Relaxed structures: Im-3m Mo(100) on Fm-3m SrO(100)

5 cells of Mo(100) on 4 of SrO(100), with [012] along [011]; the film is strained by +3.4% and +3.4% in the plane and −2.1% along its normal. The learned potential PET-MAD placed the film on the substrate, for up to three pairs of terminations. DFT then relaxed up to 6 Å on each side of the interface, with the rest of the substrate held and the rest of the film rigid, and the same atoms of each slab alone.

The interface (Mo40O28Sr28), relaxed in r2SCAN+rVV10:
96
Lattice="7.2816 0 0 0 7.2816 0 0 0 43.2" pbc="T T F"
Sr 0 0 7.506
Sr 3.64 0 7.506
Sr 0 3.641 7.506
Sr 3.64 3.641 7.506
O 1.819 1.816 7.577
O 5.46 1.816 7.577
O 1.819 5.457 7.577
O 5.46 5.457 7.577
O 3.639 0.001 10.058
O 7.28 0.001 10.058
Sr 1.821 1.822 10.056
Sr 5.462 1.822 10.056
O 3.639 3.642 10.058
O 7.28 3.642 10.058
Sr 1.821 5.463 10.056
Sr 5.462 5.463 10.056
Sr 0 0 12.638
Sr 3.641 0 12.638
O 1.82 1.82 12.638
O 5.461 1.82 12.638
Sr 0 3.641 12.638
Sr 3.641 3.641 12.638
O 1.82 5.461 12.638
O 5.461 5.461 12.638
O 0 0 15.212
O 3.641 0 15.212
Sr 1.82 1.82 15.212
Sr 5.461 1.82 15.212
O 0 3.641 15.212
O 3.641 3.641 15.212
Sr 1.82 5.461 15.212
Sr 5.461 5.461 15.212
Sr 0 0 17.787
Sr 3.641 0 17.787
O 1.82 1.82 17.787
O 5.461 1.82 17.787
Sr 0 3.641 17.787
Sr 3.641 3.641 17.787
O 1.82 5.461 17.787
O 5.461 5.461 17.787
O 3.643 0 20.286
Sr 1.813 1.822 20.353
Sr 5.465 1.829 20.354
O 0.001 3.641 20.366
O 3.642 3.64 20.368
Sr 1.82 5.452 20.354
Sr 5.472 5.459 20.354
O 0.001 7.281 20.368
Sr 3.644 0.001 22.766
O 1.803 1.721 22.933
O 5.367 1.841 22.936
Sr 0.004 3.636 22.945
O 1.924 5.443 22.935
O 5.483 5.559 22.939
Sr 3.642 3.639 22.954
Sr 0.005 7.279 22.954
Mo 1.763 1.22 25.111
Mo 4.867 1.884 25.11
Mo 2.417 5.398 25.11
Mo 5.53 6.051 25.109
Mo 0.021 3.666 25.836
Mo 3.65 7.277 26.492
Mo 6.56 1.288 26.602
Mo 2.375 2.901 26.605
Mo 4.921 4.354 26.602
Mo 0.732 6.024 26.605
Mo 1.506 0.764 28.233
Mo 4.412 2.138 28.233
Mo 2.884 5.137 28.23
Mo 5.789 6.518 28.23
Mo 0.007 3.64 28.288
Mo 6.559 1.422 29.697
Mo 2.223 2.909 29.697
Mo 5.073 4.367 29.695
Mo 0.735 5.853 29.694
Mo 3.648 7.277 29.67
Mo 1.465 0.727 31.291
Mo 4.377 2.183 31.291
Mo 0.008 3.64 31.291
Mo 2.921 5.096 31.291
Mo 5.834 6.552 31.291
Mo 3.651 0.002 32.786
Mo 6.564 1.458 32.786
Mo 2.195 2.915 32.786
Mo 5.108 4.371 32.786
Mo 0.739 5.827 32.786
Mo 1.467 0.73 34.413
Mo 4.38 2.186 34.413
Mo 0.011 3.642 34.413
Mo 2.924 5.098 34.413
Mo 5.836 6.555 34.413
Mo 3.656 0.003 35.682
Mo 6.569 1.459 35.682
Mo 2.2 2.916 35.682
Mo 5.112 4.372 35.682
Mo 0.743 5.828 35.682

The strained slab of Im-3m Mo(100) alone (Mo40), relaxed in r2SCAN+rVV10:
40
Lattice="7.2816 0 0 0 7.2816 0 0 0 24" pbc="T T F"
Mo 1.472 0.728 6.795
Mo 4.385 2.184 6.795
Mo 0.016 3.64 6.795
Mo 2.928 5.096 6.795
Mo 5.841 6.553 6.795
Mo 3.653 -0.001 8.074
Mo 6.565 1.456 8.074
Mo 2.196 2.912 8.074
Mo 5.109 4.369 8.074
Mo 0.74 5.825 8.074
Mo 1.467 0.727 9.722
Mo 4.38 2.183 9.722
Mo 0.011 3.639 9.722
Mo 2.924 5.096 9.722
Mo 5.836 6.552 9.722
Mo 6.564 1.454 11.176
Mo 2.195 2.911 11.176
Mo 5.108 4.367 11.176
Mo 0.739 5.823 11.176
Mo 3.651 7.279 11.176
Mo 1.467 0.726 12.785
Mo 4.379 2.183 12.785
Mo 0.01 3.639 12.785
Mo 2.923 5.095 12.785
Mo 5.836 6.551 12.785
Mo 3.654 0.001 14.28
Mo 6.566 1.458 14.28
Mo 2.197 2.914 14.28
Mo 5.11 4.37 14.28
Mo 0.741 5.827 14.28
Mo 1.469 0.729 15.907
Mo 4.382 2.185 15.907
Mo 0.013 3.641 15.907
Mo 2.926 5.098 15.907
Mo 5.838 6.554 15.907
Mo 3.658 0.002 17.177
Mo 6.571 1.459 17.177
Mo 2.202 2.915 17.177
Mo 5.114 4.371 17.177
Mo 0.745 5.828 17.177
